Relaxed crystal structures

FrWCl7 (P63/mmc), relaxed in r2SCAN:
{"group": "P6_3/mmc", "cell": {"a": 6.626, "c": 18.482}, "sites": [["Fr", "2b", 0, 0, 0.25], ["W", "2a", 0, 0, 0], ["Cl", "2c", "1/3", "2/3", 0.25], ["Cl", "12k", 0.1628, 0.3256, 0.0722]]}

FrWCl7 (P212121), relaxed in r2SCAN:
{"group": "P2_12_12_1", "cell": {"a": 9.951, "b": 10.387, "c": 10.285}, "sites": [["Fr", "4a", 0.4843, 0.5254, 0.4817], ["W", "4a", 0.0171, -0.0259, 0.0015], ["Cl", "4a", 0.1298, 0.0821, 0.1795], ["Cl", "4a", 0.8772, 0.1573, 0.067], ["Cl", "4a", 0.1977, 0.8364, 0.0715], ["Cl", "4a", 0.1438, 0.1026, 0.8689], ["Cl", "4a", 0.0432, 0.8047, 0.8394], ["Cl", "4a", 0.8332, -0.0065, 0.8449], ["Cl", "4a", 0.8807, 0.8534, 0.1305]]}

FrWCl7 (P1), relaxed in r2SCAN:
{"group": "P1", "cell": {"a": 7.219, "b": 7.592, "c": 11.806, "alpha": 87.97, "beta": 92, "gamma": 108.91}, "sites": [["Fr", "1a", 0, 0.5, 0.25], ["Fr", "1a", 0.0104, 0.5322, 0.7847], ["W", "1a", 0.0024, 0.0179, 0.0065], ["W", "1a", 0.4961, 0.4731, 0.5296], ["Cl", "1a", 0.2496, 0.3074, 0.0123], ["Cl", "1a", 0.7553, 0.7283, 1.003], ["Cl", "1a", 0.7648, 0.165, 0.0017], ["Cl", "1a", 0.2402, 0.8713, 1.0081], ["Cl", "1a", 0.0019, 1.0055, 0.2048], ["Cl", "1a", 0.0045, 0.0303, 0.8069], ["Cl", "1a", 0.7499, 0.7503, 0.53], ["Cl", "1a", 0.2429, 0.2003, 0.5147], ["Cl", "1a", 0.271, 0.6404, 0.5232], ["Cl", "1a", 0.725, 0.3126, 0.5346], ["Cl", "1a", 0.4873, 0.4592, 0.7271], ["Cl", "1a", 0.5031, 0.4884, 0.3249], ["Cl", "1a", 0.5058, 0.8576, 0.2686], ["Cl", "1a", 0.5077, 0.1253, 0.2673]]}

FrWCl7 (P-1), relaxed in r2SCAN:
{"group": "P-1", "cell": {"a": 6.035, "b": 8.881, "c": 42.647, "alpha": 89.36, "beta": 94.14, "gamma": 90.42}, "sites": [["Fr", "2i", 0.2679, 0.9981, 0.0345], ["Fr", "2i", 0.2668, 0.4987, 0.0345], ["Fr", "2i", 0.8031, 0.9893, 0.1033], ["Fr", "2i", 0.7984, 0.4995, 0.1029], ["W", "2i", 0.6729, 0.1492, 0.21], ["W", "2i", 0.166, 0.6666, 0.2958], ["W", "2i", 0.6965, 0.2004, 0.3778], ["W", "2i", 0.2326, 0.7336, 0.4593], ["Cl", "2i", 0.7694, 0.2486, 0.0358], ["Cl", "2i", 0.7672, 0.7479, 0.0346], ["Cl", "2i", 0.3062, 0.2432, 0.1027], ["Cl", "2i", 0.3012, 0.7459, 0.1014], ["Cl", "2i", 0.953, 0.233, 0.245], ["Cl", "2i", 0.4089, 0.0591, 0.1742], ["Cl", "2i", 0.4939, 0.3755, 0.2103], ["Cl", "2i", 0.8556, 0.9226, 0.2075], ["Cl", "2i", 0.4859, 0.0676, 0.2516], ["Cl", "2i", 0.88, 0.2436, 0.1701], ["Cl", "2i", 0.4887, 0.761, 0.3198], ["Cl", "2i", 0.8409, 0.5773, 0.2717], ["Cl", "2i", 0.0193, 0.9045, 0.2947], ["Cl", "2i", 0.3153, 0.4295, 0.2969], ["Cl", "2i", 0.0328, 0.621, 0.344], ["Cl", "2i", 0.2994, 0.7067, 0.2473], ["Cl", "2i", 0.0194, 0.2923, 0.4022], ["Cl", "2i", 0.3736, 0.1084, 0.3534], ["Cl", "2i", 0.5462, 0.4369, 0.3778], ["Cl", "2i", 0.8479, 0.9643, 0.3777], ["Cl", "2i", 0.5644, 0.1509, 0.4259], ["Cl", "2i", 0.8277, 0.2496, 0.3295], ["Cl", "2i", 0.5547, 0.825, 0.484], ["Cl", "2i", 0.9105, 0.6421, 0.4346], ["Cl", "2i", 0.0818, 0.9699, 0.4593], ["Cl", "2i", 0.3833, 0.4972, 0.4592], ["Cl", "2i", 0.0987, 0.6836, 0.5073], ["Cl", "2i", 0.3665, 0.7836, 0.4112]]}

FrWCl7 (P-1), relaxed in r2SCAN:
{"group": "P-1", "cell": {"a": 6.136, "b": 6.476, "c": 54.764, "alpha": 88.68, "beta": 86.27, "gamma": 90.55}, "sites": [["Fr", "1a", 0, 0, 0], ["Fr", "1e", 0.5, 0.5, 0], ["Fr", "2i", 0.9586, -0.0144, 0.0727], ["Fr", "2i", 0.4521, 0.4871, 0.0814], ["Fr", "2i", 0.8903, -0.018, 0.1452], ["W", "2i", 0.4369, 0.524, 0.1997], ["W", "2i", 0.8889, 0.0898, 0.2856], ["W", "2i", 0.3329, 0.6541, 0.3714], ["W", "2i", 0.7776, 0.218, 0.4571], ["Cl", "2i", 0.4779, -0.0076, 0.0375], ["Cl", "2i", 0.9777, 0.493, 0.0386], ["Cl", "2i", 0.4201, -0.019, 0.1133], ["Cl", "2i", 0.9374, 0.4866, 0.1144], ["Cl", "2i", 0.7426, 0.7016, 0.2099], ["Cl", "2i", 0.1241, 0.3521, 0.1899], ["Cl", "2i", 0.2743, 0.5621, 0.2382], ["Cl", "2i", 0.5704, 0.4771, 0.1603], ["Cl", "2i", 0.2949, 0.8359, 0.1875], ["Cl", "2i", 0.5916, 0.2224, 0.2121], ["Cl", "2i", 0.186, 0.2666, 0.298], ["Cl", "2i", 0.5922, 0.9129, 0.273], ["Cl", "2i", 0.7147, 0.1248, 0.3235], ["Cl", "2i", 0.0628, 0.0542, 0.2476], ["Cl", "2i", 0.7412, 0.394, 0.2727], ["Cl", "2i", 0.0368, 0.7856, 0.2985], ["Cl", "2i", 0.6299, 0.831, 0.3838], ["Cl", "2i", 0.0358, 0.4771, 0.3589], ["Cl", "2i", 0.1599, 0.6883, 0.4094], ["Cl", "2i", 0.5058, 0.6198, 0.3333], ["Cl", "2i", 0.1841, 0.9584, 0.3586], ["Cl", "2i", 0.4816, 0.3498, 0.3841], ["Cl", "2i", 0.0747, 0.395, 0.4696], ["Cl", "2i", 0.4805, 0.0411, 0.4447], ["Cl", "2i", 0.6046, 0.2524, 0.4952], ["Cl", "2i", 0.9507, 0.1836, 0.4191], ["Cl", "2i", 0.629, 0.5223, 0.4444], ["Cl", "2i", 0.9263, 0.9138, 0.4699]]}

FrWCl7 (P-1), relaxed in r2SCAN:
{"group": "P-1", "cell": {"a": 6.99, "b": 7.043, "c": 50.578, "alpha": 96.4, "beta": 84.89, "gamma": 91}, "sites": [["Fr", "2i", 0.2298, 0.0314, 0.0343], ["Fr", "2i", 0.7261, 0.5281, 0.0365], ["Fr", "2i", 0.6867, 0.0874, 0.1084], ["Fr", "2i", 0.1792, 0.5939, 0.1077], ["W", "2i", 0.4887, 0.2691, 0.2001], ["W", "2i", 0.9232, 0.7484, 0.2867], ["W", "2i", 0.3525, 0.2504, 0.3724], ["W", "2i", 0.7847, 0.7482, 0.4574], ["Cl", "2i", 0.7278, 0.0287, 0.0375], ["Cl", "2i", 0.2263, 0.5331, 0.0362], ["Cl", "2i", 0.1881, 0.0897, 0.1045], ["Cl", "2i", 0.6784, 0.5854, 0.108], ["Cl", "2i", 0.766, 0.3943, 0.1807], ["Cl", "2i", 0.2125, 0.1353, 0.218], ["Cl", "2i", 0.3999, 0.5654, 0.2206], ["Cl", "2i", 0.581, 0.9704, 0.18], ["Cl", "2i", 0.6426, 0.2201, 0.237], ["Cl", "2i", 0.3336, 0.3259, 0.1638], ["Cl", "2i", 0.2149, 0.8956, 0.2787], ["Cl", "2i", 0.6319, 0.601, 0.2948], ["Cl", "2i", 0.7806, 0.041, 0.2976], ["Cl", "2i", 1.0653, 0.4557, 0.2758], ["Cl", "2i", 0.9831, 0.7403, 0.3305], ["Cl", "2i", 0.8655, 0.7555, 0.2429], ["Cl", "2i", 0.6433, 0.3834, 0.3596], ["Cl", "2i", 0.0619, 0.1164, 0.3852], ["Cl", "2i", 0.2347, 0.5485, 0.3877], ["Cl", "2i", 0.4702, 0.9524, 0.3571], ["Cl", "2i", 0.4537, 0.2223, 0.4137], ["Cl", "2i", 0.2501, 0.2802, 0.3313], ["Cl", "2i", 0.0764, 0.8872, 0.4465], ["Cl", "2i", 0.4929, 0.6097, 0.4683], ["Cl", "2i", 0.656, 0.0446, 0.4708], ["Cl", "2i", 0.9134, 0.4518, 0.4441], ["Cl", "2i", 0.869, 0.7293, 0.4999], ["Cl", "2i", 0.7013, 0.7663, 0.4149]]}

FrWCl7 (P21), relaxed in r2SCAN:
{"group": "P2_1", "cell": {"a": 5.811, "b": 6.411, "c": 31.102, "beta": 95.35}, "sites": [["Fr", "2a", 0.1969, 0, 0.3792], ["Fr", "2a", 0.2594, 0, 0.5172], ["W", "2a", 0.1201, 0.1187, 0.7417], ["W", "2a", 0.292, 0.1168, 0.0861], ["Cl", "2a", 0.0388, -0.0297, 0.0336], ["Cl", "2a", 0.0634, 0.4088, 0.086], ["Cl", "2a", 0.0759, 0.4733, 0.2051], ["Cl", "2a", 0.0893, -0.0302, 0.1383], ["Cl", "2a", 0.1035, 0.9166, 0.2572], ["Cl", "2a", 0.1452, 0.4827, 0.3098], ["Cl", "2a", 0.2086, 0.5013, 0.4203], ["Cl", "2a", 0.2752, 0.5, 0.5594], ["Cl", "2a", 0.3181, 0.2679, 0.6883], ["Cl", "2a", 0.343, 0.8253, 0.7389], ["Cl", "2a", 0.3792, 0.2604, 0.7937], ["Cl", "2a", 0.4552, 0.7629, 0.8613], ["Cl", "2a", 0.4794, 0.3249, 0.9139], ["Cl", "2a", 0.4945, 0.264, 0.0339]]}

FrWCl7 (P-1), no spin, relaxed in r2SCAN:
{"group": "P-1", "cell": {"a": 5.838, "b": 6.192, "c": 61.758, "alpha": 88.35, "beta": 89.81, "gamma": 89.94}, "sites": [["Fr", "2i", 0.2427, 0.2131, 0.1314], ["Fr", "2i", 0.2474, 0.231, 0.0654], ["Fr", "2i", 0.7471, 0.7287, 0.0735], ["Fr", "2i", 0.7499, 0.7493, 0.0026], ["W", "2i", 0.5085, 0.8374, 0.1941], ["W", "2i", 0.0056, 0.3126, 0.2808], ["W", "2i", 0.0025, 0.7876, 0.3685], ["W", "2i", 0.0007, 0.2625, 0.4562], ["Cl", "2i", 0.246, 0.7207, 0.1048], ["Cl", "2i", 0.2487, 0.7397, 0.0356], ["Cl", "2i", 0.745, 0.2208, 0.1012], ["Cl", "2i", 0.7487, 0.2405, 0.033], ["Cl", "2i", 0.7375, 0.5377, 0.1932], ["Cl", "2i", 0.2776, 0.1405, 0.194], ["Cl", "2i", 0.7316, 1.0008, 0.1673], ["Cl", "2i", 0.7343, 0.9831, 0.22], ["Cl", "2i", 0.2834, 0.6771, 0.2203], ["Cl", "2i", 0.2782, 0.6973, 0.1676], ["Cl", "2i", 0.2315, 0.1527, 0.307], ["Cl", "2i", 0.782, 0.4737, 0.2544], ["Cl", "2i", 0.2318, 0.1665, 0.2545], ["Cl", "2i", 0.7773, 0.4576, 0.307], ["Cl", "2i", 0.2352, 0.6131, 0.2809], ["Cl", "2i", 0.7759, 0.0122, 0.2808], ["Cl", "2i", 0.2288, 0.6283, 0.3947], ["Cl", "2i", 0.7764, 0.947, 0.3422], ["Cl", "2i", 0.2302, 0.6433, 0.3422], ["Cl", "2i", 0.7748, 0.9318, 0.3947], ["Cl", "2i", 0.2306, 0.089, 0.3685], ["Cl", "2i", 0.7744, 0.4862, 0.3685], ["Cl", "2i", 0.2271, 0.1033, 0.4824], ["Cl", "2i", 0.7744, 0.4218, 0.4299], ["Cl", "2i", 0.2283, 0.1183, 0.4299], ["Cl", "2i", 0.7731, 0.4068, 0.4824], ["Cl", "2i", 0.2288, 0.564, 0.4561], ["Cl", "2i", 0.7727, 0.9611, 0.4562]]}
